Relaxed structures from a DFT study of interstitial O near the interface of amorphous Al2O3 on amorphous InGaZnO4

They can include metastable forms and reference structures, such as a clean host or a free molecule. Learned potentials proposed many of the starting structures, and made any amorphous part.

A periodic cell (Al52Ga20In20O159Zn20, charge -1, net moment 1 μB), relaxed in r2SCAN:
271
Lattice="11 0 0 0 11 0 0 0 25.6374" pbc="T T T"
O 7.611 9.504 0.187
Ga 8.292 3.754 0.303
O 0.331 9.934 0.277
In 2.585 3.957 0.475
Zn 6.946 0.278 0.593
Zn 3.626 0.508 0.726
O 5.718 7.182 0.661
Ga 5.689 5.293 1.048
O 5.873 3.269 1.124
O 8.968 5.34 1.055
In 9.432 9.102 1.054
In 10.95 6.155 1.172
In 3.601 7.542 1.162
O 1.395 7.725 1.174
O 3.841 5.389 1.298
O 3.121 2.226 1.616
O 9.088 2.685 1.612
Zn 10.989 2.94 1.647
O 0.455 1.024 1.749
O 3.408 9.806 1.689
Zn 1.529 9.641 1.907
O 5.8 0.399 2.175
O 0.92 4.522 2.21
O 8.872 10.633 2.424
Ga 5.753 2.18 2.539
O 9.626 7.535 2.531
O 6.388 5.5 2.846
Zn 8.434 5.788 2.914
Ga 10.43 0.328 3.078
O 4.181 7.613 3.18
Ga 2.831 2.054 3.41
Zn 8.839 2.855 3.529
O 0.386 9.723 3.519
O 6.29 9.126 3.585
In 4.366 9.971 3.646
O 7.12 2.099 3.802
O 1.007 6.738 3.829
O 4.567 2.743 3.866
In 7.318 10.864 3.903
Zn 4.921 4.696 3.973
Ga 1.304 4.889 4.029
Ga 10.676 7.994 3.988
O 2.783 0.373 4.064
O 9.331 4.561 4.225
In 6.013 7.238 4.22
O 1.595 3.018 4.328
Zn 2.807 7.172 4.399
O 10.087 1.459 4.479
O 3.168 5.208 4.638
O 7.875 6.873 5.069
Zn 1.572 10.266 5.085
O 5.593 0.286 5.152
O 2.989 8.937 5.193
Ga 5.84 2.276 5.437
O 6.125 4.293 5.522
O 8.354 10.134 5.623
Zn 0.228 2.863 5.706
O 10.513 8.159 5.783
In 8.283 4.968 5.948
O 0.852 4.896 5.972
O 5.032 6.896 6.131
In 9.558 0.628 6.431
O 7.352 1.771 6.428
In 2.833 4.062 6.435
O 4.263 2.386 6.619
In 8.561 8.228 6.636
Zn 0.236 6.555 6.733
O 0.623 10.752 6.69
In 3.841 8.33 7.006
Zn 2.885 0.961 7.098
O 9.87 2.679 7.088
O 1.61 2.475 7.188
In 6.45 10.909 7.16
Zn 5.66 5.423 7.283
O 9.366 6.285 7.412
O 4.191 10.44 7.383
O 1.679 7.724 7.592
O 7.357 4.485 7.779
O 6.893 8.89 7.764
Ga 0.716 9.333 7.867
O 4.041 4.554 8.097
O 8.459 0.331 8.216
In 7.977 2.494 8.373
Ga 4.456 2.687 8.575
O 10.051 8.995 8.629
O 6.021 1.73 8.733
In 0.213 3.008 8.783
Zn 8.486 5.495 9.033
O 4.126 8.353 9.087
O 3.304 1.186 9.177
O 5.874 6.184 9.18
O 1.901 9.791 9.304
Ga 3.902 10.28 9.263
O 9.305 3.759 9.59
Zn 2.176 7.706 9.604
O 10.912 1.17 9.713
In 6.25 8.233 9.655
O 1.675 3.883 9.966
In 9.336 10.91 10.029
Zn 1.619 0.502 10.145
Ga 9.93 7.88 10.137
Ga 4.579 5.288 10.151
O 8.251 7.063 10.217
O 5.565 10.306 10.155
O 4.522 3.425 10.368
O 0.445 6.925 10.382
Zn 6.112 1.21 10.602
O 8.032 1.434 10.664
O 3.127 6.408 10.712
Ga 2.872 2.969 11.142
O 9.75 9.337 11.324
In 9.151 2.842 11.643
In 1.222 5.339 11.551
O 2.174 1.392 11.733
O 3.346 9.298 11.824
O 5.373 5.843 11.887
Zn 7.448 6.26 11.941
Ga 4.188 7.457 11.954
O 5.886 8.355 12.017
O 10.911 3.721 12.137
Zn 5.036 10.283 12.25
O 5.179 1.225 12.276
O 8.119 4.537 12.396
O 2.83 4.218 12.489
O 10.133 1.136 12.818
Ga 0.957 1.274 13.09
Ga 9.792 8.877 13.11
O 8.299 7.701 13.228
Ga 2.286 9.104 13.329
Zn 4.356 4.871 13.371
O 0.558 8.242 13.425
O 3.264 7.298 13.511
Ga 5.92 2.033 13.695
O 0.644 5.565 13.655
O 7.773 2.199 13.827
Ga 6.691 8.416 13.779
Al 10.995 3.976 13.887
O 1.521 10.742 13.934
O 5.863 3.852 14.005
O 6.276 10.177 14.046
Al 7.761 4.058 14.056
O 1.022 2.619 14.328
O 9.496 9.902 14.585
Al 0.677 6.946 14.651
In 9.295 1.037 14.786
O 9.482 3.873 14.833
O 7.466 5.563 15.046
O 3.108 9.207 15.1
O 5.741 7.592 15.234
O 4.14 5.674 15.342
Al 3.664 7.487 15.321
O 5.33 1.439 15.39
O 10.225 7.211 15.599
Al 6.198 10.911 15.649
Al 1.954 10.421 15.669
Al 5.833 5.669 15.836
O 1.992 6.756 15.764
O 3.079 3.388 15.856
Al 8.665 6.463 16.037
Al 9.842 8.951 16.049
Al 1.397 2.525 16.1
Al 2.497 5.043 16.121
O 7.839 0.271 16.228
O 2.237 0.994 16.31
O 10.536 1.873 16.407
Al 4.603 2.74 16.425
O 0.711 4.26 16.379
O 8.204 8.214 16.363
O 0.468 9.652 16.391
Al 9.851 3.571 16.669
O 5.755 4.079 16.783
O 5.542 9.744 16.788
Al 6.522 8.204 16.932
O 8.084 2.783 17.218
O 8.929 5.128 17.198
O 3.981 7.668 17.296
O 6.644 6.378 17.377
Al 7.296 4.294 17.624
O 2.735 10.156 17.695
Al 7.916 1.132 17.772
O 4.298 1.911 17.938
O 2.612 5.218 17.89
Al 4.207 9.313 17.852
O 1.537 2.534 18.109
Al 0.986 9.571 18.105
Al 2.635 1.04 18.158
Al 2.765 6.886 18.348
O 10.289 3.478 18.526
Al 1.137 4.319 18.498
O 6.501 0.522 18.649
O 1.389 7.937 18.57
O 10.2 9.08 18.592
Al 10.9 1.79 18.724
O 6.764 8.5 18.71
O 9.34 0.802 18.764
O 0.106 5.746 18.847
O 0.873 0.186 18.868
Al 7.212 6.782 19.143
Al 9.466 5.032 19.222
O 7.477 4.721 19.332
Al 10.703 7.422 19.283
O 8.945 6.82 19.353
Al 5.128 1.497 19.476
O 4.569 9.34 19.639
Al 9.5 10.295 19.678
Al 6.399 9.961 19.795
O 3.344 0.87 19.9
O 3.471 6.77 19.968
O 1.849 4.267 20.302
O 5.96 6.386 20.344
O 6.005 2.792 20.441
O 0.446 1.898 20.503
O 8.008 10.171 20.521
Al 0.993 0.184 20.755
Al 6.164 4.617 20.771
Al 4.86 7.757 20.771
O 5.584 0.344 20.881
O 2.074 9.737 20.856
O 9.793 4.705 20.954
Al 2.946 5.467 21.024
O 0.13 7.458 21.009
Al 3.764 10.453 20.957
O 10.454 10.369 21.117
Al 1.32 3.029 21.454
O 6.223 8.77 21.469
O 4.381 4.568 21.592
Al 6.615 1.655 21.813
Al 0.084 5.772 21.826
Al 1.685 8.16 21.791
O 3.635 8.264 22.037
Al 7.611 9.611 22.149
O 8.285 2.335 22.241
O 1.859 6.277 22.164
O 7.204 4.863 22.28
Al 8.878 4.192 22.387
O 2.707 2.456 22.478
O 1.036 0.437 22.57
O 0.484 3.996 22.643
O 3.879 10.933 22.754
Al 4.152 3.383 22.888
Al 10.633 10.234 22.904
O 6.996 0.099 23.005
O 9.081 9.078 23.006
O 5.632 2.433 23.095
O 9.81 5.944 23.105
Al 2.5 0.869 23.328
O 0.787 8.839 23.301
O 5.039 6.435 23.573
Al 6.599 5.774 23.687
Al 4.155 7.901 23.667
Al 5.357 10.814 23.728
Al 9.3 7.465 23.78
Al 8.744 1.733 23.866
O 10.027 0.536 24.206
O 9.338 3.543 24.187
O 7.593 7.176 24.195
Al 0.115 3.957 24.331
O 5.377 9.12 24.265
O 4.069 3.505 24.651
O 2.857 8.053 24.818
O 2.203 0.561 24.997
Al 5.723 2.669 24.978
O 6.716 4.614 25.051
Al 1.077 8.408 25.053
O 5.192 0.843 25.165
O 7.52 1.971 25.15
O 1 5.171 25.221
O 10.285 7.686 25.246
Al 6.581 8.23 25.225
O 0.608 2.601 25.346
Al 0.497 0.764 25.53

A periodic cell (Al52Ga20In20O159Zn20), relaxed in r2SCAN:
271
Lattice="11 0 0 0 11 0 0 0 25.6374" pbc="T T T"
O 7.58 9.47 0.22
O 0.283 9.911 0.237
Ga 8.276 3.71 0.328
In 2.559 3.923 0.501
Zn 6.924 0.24 0.631
O 5.684 7.188 0.632
Zn 3.55 0.507 0.662
Ga 5.696 5.301 1.046
In 9.422 9.071 1.044
O 8.983 5.295 1.051
In 3.57 7.493 1.088
O 1.388 7.705 1.121
O 5.878 3.199 1.164
In 10.954 6.125 1.154
O 3.844 5.358 1.323
O 3.112 2.172 1.631
O 3.338 9.789 1.59
O 0.398 0.968 1.748
O 9.024 2.642 1.669
Zn 10.927 2.887 1.664
Zn 1.462 9.62 1.841
O 0.922 4.451 2.169
O 5.824 0.24 2.306
Ga 5.755 2.066 2.544
O 9.647 7.511 2.513
O 8.838 10.558 2.484
O 6.408 5.57 2.816
Zn 8.44 5.763 2.904
Ga 10.401 0.292 3.123
O 4.3 7.673 3.104
Ga 2.852 2.008 3.429
O 0.414 9.703 3.496
In 4.254 9.853 3.491
Zn 8.807 2.805 3.599
O 1.064 6.698 3.689
O 7.079 1.994 3.857
O 4.594 2.704 3.859
Zn 4.959 4.716 3.876
Ga 1.329 4.853 3.97
Ga 10.732 7.946 3.958
In 7.422 10.826 4.082
O 2.914 0.353 4.173
O 9.299 4.535 4.228
O 1.622 2.983 4.323
Zn 2.87 7.115 4.31
In 6.04 7.31 4.325
O 10.1 1.445 4.518
O 3.2 5.177 4.543
O 6.009 9.392 4.469
O 7.937 6.951 5.033
O 2.967 8.843 5.141
Zn 1.584 10.182 5.056
Ga 5.824 2.523 5.449
O 6.171 4.347 5.444
O 8.728 10.08 5.567
Zn 0.205 2.857 5.686
O 10.67 8.099 5.748
O 0.87 4.876 5.893
In 8.273 5.03 5.946
O 6.525 0.768 6.022
O 5.029 6.828 6.134
O 7.603 1.801 6.317
In 2.845 4.053 6.362
O 4.264 2.358 6.548
In 9.7 0.557 6.617
Zn 0.307 6.513 6.728
In 8.72 8.245 6.673
O 0.802 10.742 6.729
In 3.894 8.312 6.961
Zn 2.848 0.917 7.058
O 9.88 2.634 7.128
O 1.619 2.498 7.166
Zn 5.651 5.404 7.368
O 9.425 6.258 7.37
O 4.214 10.398 7.351
O 1.78 7.66 7.59
O 7.414 4.441 7.771
O 7.024 8.77 7.849
Ga 0.81 9.266 7.858
In 6.433 10.787 7.911
O 4.005 4.502 8.048
O 8.486 0.348 8.405
In 8.069 2.55 8.479
Ga 4.408 2.701 8.534
O 10.123 8.877 8.482
O 6.053 1.851 8.69
In 0.283 3.049 8.774
Zn 8.531 5.518 9.006
O 3.331 1.163 9.104
O 4.199 8.313 9.078
O 5.918 6.081 9.272
O 1.94 9.745 9.324
Ga 3.861 10.2 9.26
O 10.944 1.133 9.535
O 9.445 3.843 9.624
Zn 2.227 7.583 9.57
In 6.302 8.1 9.696
Zn 1.644 0.522 10.048
O 1.69 3.91 10.01
O 5.645 10.396 9.958
Ga 9.969 7.917 10.075
O 8.306 7.059 10.224
Ga 4.663 5.26 10.311
In 9.365 0.176 10.41
O 4.531 3.388 10.39
O 0.468 6.931 10.389
Zn 6.008 1.428 10.615
O 7.947 1.708 10.658
O 3.176 6.382 10.752
Ga 2.861 2.998 11.193
O 9.742 9.347 11.284
In 1.201 5.337 11.603
O 2.171 1.379 11.664
In 9.177 3.036 11.66
O 3.393 9.335 11.79
O 5.406 5.898 12
Zn 7.49 6.325 11.968
Ga 4.208 7.481 11.961
O 5.904 8.432 11.975
O 5.157 1.222 12.289
O 10.985 3.652 12.277
Zn 5.048 10.307 12.281
O 8.108 4.612 12.442
O 10.067 1.007 12.536
O 2.812 4.208 12.553
Ga 0.884 1.244 12.947
Ga 9.799 8.908 13.085
O 8.297 7.75 13.235
Ga 2.288 9.115 13.281
Zn 4.348 4.868 13.418
O 0.545 8.267 13.401
O 3.241 7.35 13.493
O 0.561 5.61 13.634
Ga 5.926 2.016 13.711
O 7.783 2.183 13.773
Ga 6.685 8.439 13.785
O 1.492 10.742 13.848
O 5.865 3.825 14.024
Al 0.057 3.987 14.078
Al 7.732 4.064 14.072
O 6.26 10.195 14.052
O 0.847 2.404 14.333
Al 0.641 6.984 14.638
O 9.5 9.958 14.557
In 9.309 1.077 14.744
O 9.417 3.806 14.844
O 7.447 5.582 15.049
O 3.089 9.239 15.082
O 5.718 7.607 15.222
O 4.112 5.692 15.328
Al 3.628 7.512 15.309
O 5.322 1.443 15.398
O 10.198 7.253 15.599
Al 1.91 10.446 15.588
O 1.965 6.772 15.736
Al 6.189 10.92 15.664
O 3.053 3.381 15.792
Al 5.807 5.697 15.827
O 0.667 4.249 16.016
Al 8.639 6.497 16.036
Al 9.813 8.996 16.04
Al 1.383 2.498 16.062
Al 2.446 5.038 16.058
O 7.835 0.301 16.211
O 2.228 0.982 16.293
O 8.171 8.255 16.335
Al 4.58 2.76 16.406
O 0.454 9.678 16.354
O 10.502 1.866 16.485
Al 9.784 3.565 16.662
O 5.719 4.109 16.78
O 5.521 9.747 16.788
Al 6.503 8.219 16.93
O 8.05 2.814 17.231
O 8.918 5.152 17.188
O 3.947 7.664 17.279
O 6.636 6.394 17.37
Al 7.261 4.334 17.618
O 2.724 10.168 17.717
Al 7.887 1.151 17.761
O 2.506 5.2 17.834
Al 4.179 9.309 17.841
O 4.272 1.942 17.925
O 1.524 2.581 18.039
Al 2.619 1.048 18.135
Al 0.98 9.589 18.066
Al 2.717 6.869 18.315
O 10.308 3.519 18.484
O 1.362 7.949 18.542
O 10.178 9.101 18.55
O 6.469 0.537 18.633
Al 10.867 1.79 18.623
Al 1.147 4.301 18.64
O 6.742 8.506 18.708
O 0.851 0.21 18.82
O 9.302 0.821 18.758
O 0.114 5.75 18.883
Al 7.197 6.793 19.145
Al 9.45 5.052 19.203
O 7.461 4.745 19.328
O 8.936 6.839 19.325
Al 10.689 7.444 19.264
Al 5.103 1.519 19.462
O 4.545 9.344 19.628
Al 9.469 10.305 19.649
Al 6.371 9.974 19.782
O 3.318 0.897 19.888
O 3.446 6.738 19.931
O 1.869 4.241 20.34
O 5.94 6.391 20.344
O 0.434 1.923 20.434
O 5.982 2.805 20.444
O 7.981 10.177 20.505
Al 0.964 0.206 20.706
Al 4.833 7.765 20.734
Al 6.149 4.626 20.779
O 2.055 9.759 20.841
O 5.555 0.356 20.869
O 9.768 4.709 20.933
Al 3.743 10.477 20.934
Al 2.943 5.475 21.049
O 0.101 7.48 20.995
O 10.434 10.375 21.08
Al 1.286 2.997 21.474
O 6.191 8.778 21.456
O 4.371 4.574 21.627
Al 6.592 1.661 21.807
Al 0.05 5.784 21.804
Al 1.658 8.174 21.765
O 3.604 8.235 22.004
O 1.817 6.277 22.15
Al 7.584 9.612 22.13
O 8.262 2.337 22.237
O 7.188 4.853 22.291
Al 8.873 4.19 22.383
O 0.993 0.48 22.523
O 2.686 2.462 22.497
O 0.421 3.967 22.637
O 3.854 10.93 22.749
Al 4.136 3.377 22.913
Al 10.605 10.245 22.867
O 6.978 0.101 22.996
O 9.054 9.075 22.986
O 5.606 2.405 23.117
O 9.781 5.937 23.084
Al 2.462 0.859 23.3
O 0.767 8.863 23.27
O 5.025 6.43 23.591
Al 4.143 7.899 23.63
Al 6.58 5.753 23.7
Al 5.34 10.822 23.72
Al 9.276 7.459 23.758
Al 8.71 1.723 23.857
O 9.998 0.528 24.185
O 9.304 3.532 24.201
O 7.578 7.159 24.192
O 5.36 9.12 24.237
Al 0.088 3.934 24.335
O 4.052 3.473 24.684
O 2.832 8.041 24.766
O 2.139 0.545 24.962
Al 5.707 2.643 25.008
Al 1.049 8.39 25.004
O 6.682 4.597 25.084
O 5.188 0.805 25.206
O 7.504 1.939 25.165
O 1.005 5.146 25.202
O 10.271 7.66 25.218
Al 6.556 8.221 25.192
O 0.559 2.58 25.366
Al 0.437 0.747 25.514

A periodic cell (Al52Ga20In20O159Zn20, charge -2), relaxed in r2SCAN:
271
Lattice="11 0 0 0 11 0 0 0 25.6374" pbc="T T T"
O 7.547 9.463 0.165
O 0.26 9.889 0.189
Ga 8.271 3.722 0.337
In 2.516 3.903 0.493
O 5.638 7.164 0.618
Zn 6.976 0.242 0.728
Zn 3.562 0.504 0.705
Ga 5.652 5.265 1.038
In 9.379 9.065 1.006
O 5.807 3.194 1.146
O 8.908 5.333 1.051
In 3.519 7.465 1.12
O 1.342 7.698 1.128
In 10.899 6.109 1.167
O 3.8 5.341 1.266
O 3.01 2.144 1.645
O 9.071 2.671 1.641
O 0.351 0.928 1.698
Zn 10.976 2.865 1.698
O 3.274 9.838 1.7
Zn 1.4 9.626 1.827
O 0.915 4.479 2.146
O 5.747 0.279 2.307
O 8.702 10.605 2.347
O 9.599 7.534 2.483
Ga 5.716 2.106 2.575
O 6.352 5.522 2.791
Ga 10.27 0.279 3.027
Zn 8.392 5.793 2.951
O 4.168 7.62 3.113
Ga 2.828 2.039 3.458
O 0.322 9.718 3.459
Zn 8.851 2.879 3.601
In 4.181 9.837 3.598
O 0.981 6.679 3.714
O 7.121 2.081 3.762
O 4.534 2.704 3.855
Zn 4.917 4.629 3.904
Ga 10.667 7.951 3.935
Ga 1.238 4.835 4.006
In 7.243 10.857 4.048
O 1.451 2.953 4.197
O 9.397 4.613 4.192
O 6.017 9.213 4.232
Zn 2.786 7.084 4.34
In 5.938 7.172 4.304
O 2.891 0.45 4.43
O 10.08 1.454 4.392
O 3.143 5.143 4.53
O 7.865 6.839 4.979
O 2.842 8.863 5.12
Zn 1.416 10.18 5.088
O 6.117 4.438 5.439
O 8.63 10.076 5.413
Ga 6.147 2.493 5.562
O 6.037 0.599 5.657
O 10.585 8.112 5.72
Zn 0.435 2.806 5.803
In 8.247 4.858 5.943
O 0.954 4.899 5.98
O 4.869 6.869 6.143
O 7.927 2.555 6.197
In 9.546 0.699 6.33
Zn 3.233 1.039 6.455
In 2.972 4.199 6.462
In 8.596 8.207 6.503
O 4.465 2.57 6.614
Zn 0.266 6.544 6.726
O 0.526 10.742 6.668
In 3.748 8.365 6.975
O 1.915 2.452 7.128
O 10.199 2.547 7.213
O 9.411 6.308 7.342
O 4.085 10.477 7.292
Zn 5.677 5.529 7.382
O 1.657 7.777 7.623
In 6.384 10.872 7.562
O 7.004 8.833 7.728
O 7.371 4.62 7.876
Ga 0.718 9.408 7.901
O 8.422 0.444 8.096
O 4.057 4.618 8.194
In 8.121 2.651 8.329
O 6.141 1.868 8.633
Ga 4.484 2.73 8.579
O 10.07 9.074 8.704
In 0.445 2.923 8.817
Zn 8.635 5.553 9.014
O 4.114 8.454 9.06
Ga 3.861 10.372 9.179
O 5.871 6.287 9.271
O 1.901 9.848 9.325
O 3.46 1.254 9.395
O 9.474 3.788 9.569
Zn 2.213 7.743 9.619
In 6.275 8.264 9.628
O 5.731 10.405 9.754
O 10.962 1.178 9.865
In 9.363 10.903 9.907
O 1.831 3.84 9.996
Ga 4.645 5.324 10.212
O 8.335 7.062 10.248
Ga 9.99 7.906 10.189
Zn 1.682 0.494 10.266
O 4.68 3.46 10.407
O 0.508 6.942 10.422
Zn 6.165 1.26 10.527
O 8.093 1.414 10.635
O 3.18 6.452 10.741
Ga 3.039 2.908 11.166
O 9.767 9.387 11.338
In 9.252 2.836 11.559
In 1.326 5.309 11.55
O 2.25 1.39 11.835
O 3.348 9.379 11.846
Zn 7.499 6.215 11.903
O 5.436 5.957 11.976
Ga 4.225 7.519 11.957
O 5.868 8.534 11.96
O 10.981 3.724 12.128
O 5.25 1.234 12.228
O 8.163 4.486 12.38
Zn 4.984 10.353 12.365
O 2.906 4.189 12.485
O 10.151 1.187 12.87
Ga 0.973 1.306 13.124
Ga 9.782 8.901 13.103
O 8.288 7.711 13.215
Ga 2.275 9.122 13.34
Zn 4.395 4.904 13.363
O 0.549 8.253 13.437
O 3.27 7.354 13.505
Ga 5.933 2.039 13.695
O 0.691 5.556 13.67
Ga 6.681 8.431 13.734
O 7.768 2.181 13.893
Al 0.005 3.978 13.869
O 5.881 3.851 14.005
Al 7.783 4.036 14.041
O 1.496 10.747 13.963
O 6.253 10.184 14.067
O 1.021 2.64 14.372
Al 0.679 6.947 14.646
O 9.479 9.902 14.595
In 9.3 1.037 14.804
O 9.504 3.88 14.839
O 7.476 5.55 15.034
O 3.109 9.224 15.121
O 5.744 7.596 15.211
O 4.135 5.685 15.338
Al 3.665 7.499 15.316
O 5.304 1.432 15.381
O 10.223 7.2 15.594
Al 1.94 10.422 15.685
Al 6.188 10.917 15.665
Al 5.835 5.651 15.804
O 1.992 6.767 15.767
O 3.071 3.393 15.879
Al 8.663 6.452 16.028
Al 9.833 8.938 16.044
Al 1.397 2.531 16.127
Al 2.501 5.053 16.121
O 7.829 0.261 16.244
O 2.23 0.994 16.326
O 10.534 1.868 16.448
Al 4.593 2.732 16.426
O 0.709 4.263 16.436
O 8.203 8.198 16.373
O 0.454 9.644 16.401
Al 9.848 3.571 16.672
O 5.744 4.069 16.772
O 5.534 9.739 16.793
Al 6.512 8.192 16.917
O 8.07 2.776 17.222
O 8.916 5.122 17.201
O 3.976 7.664 17.299
O 6.626 6.365 17.362
Al 7.28 4.288 17.613
O 2.72 10.148 17.708
Al 7.899 1.127 17.779
Al 4.196 9.309 17.848
O 4.291 1.902 17.942
O 2.609 5.218 17.895
O 1.532 2.526 18.128
Al 0.971 9.56 18.112
Al 2.623 1.033 18.168
Al 2.756 6.884 18.348
O 10.268 3.469 18.532
Al 1.118 4.318 18.476
O 1.374 7.926 18.576
O 10.181 9.066 18.596
O 6.484 0.511 18.655
Al 10.88 1.778 18.705
O 6.742 8.482 18.705
O 9.318 0.79 18.771
O 0.083 5.738 18.844
O 0.851 0.175 18.868
Al 7.186 6.762 19.133
Al 9.444 5.016 19.218
O 7.447 4.706 19.326
Al 10.677 7.408 19.278
O 8.919 6.804 19.355
Al 5.111 1.481 19.481
O 4.549 9.327 19.637
Al 9.473 10.28 19.675
Al 6.378 9.942 19.791
O 3.332 0.856 19.905
O 3.45 6.754 19.973
O 1.818 4.26 20.301
O 5.935 6.365 20.34
O 0.416 1.88 20.499
O 5.979 2.772 20.454
O 7.982 10.155 20.522
Al 0.96 0.17 20.752
Al 6.137 4.597 20.77
Al 4.839 7.741 20.764
O 2.05 9.727 20.848
O 5.563 0.322 20.885
O 9.762 4.678 20.945
Al 2.923 5.447 21.026
O 0.103 7.435 21.002
Al 3.744 10.435 20.964
O 10.426 10.345 21.112
Al 1.287 3.017 21.445
O 6.201 8.747 21.461
O 4.351 4.537 21.601
Al 6.582 1.632 21.825
Al 0.057 5.747 21.816
Al 1.656 8.142 21.771
O 3.609 8.26 22.021
Al 7.577 9.596 22.148
O 8.246 2.317 22.248
O 1.834 6.262 22.16
O 7.168 4.834 22.285
Al 8.851 4.178 22.389
O 2.67 2.436 22.47
O 1.002 0.412 22.565
O 0.446 3.976 22.638
O 3.859 10.926 22.763
Al 4.118 3.35 22.903
Al 10.598 10.208 22.896
O 6.967 0.079 23.012
O 9.043 9.05 23
O 5.592 2.388 23.119
O 9.761 5.914 23.077
Al 2.465 0.85 23.319
O 0.752 8.81 23.27
O 4.996 6.407 23.549
Al 4.119 7.878 23.648
Al 6.549 5.73 23.694
Al 9.248 7.428 23.759
Al 5.335 10.804 23.756
Al 8.695 1.717 23.875
O 9.983 0.52 24.181
O 9.3 3.522 24.19
O 7.545 7.137 24.181
O 5.333 9.095 24.238
Al 0.08 3.928 24.329
O 4.013 3.439 24.668
O 2.814 8.027 24.789
O 2.153 0.526 24.98
Al 5.685 2.62 25.016
Al 1.022 8.354 25.01
O 6.656 4.573 25.067
O 5.18 0.791 25.223
O 7.493 1.936 25.182
O 0.96 5.159 25.192
O 10.24 7.635 25.212
Al 6.525 8.197 25.196
O 0.581 2.574 25.338
Al 0.438 0.736 25.494
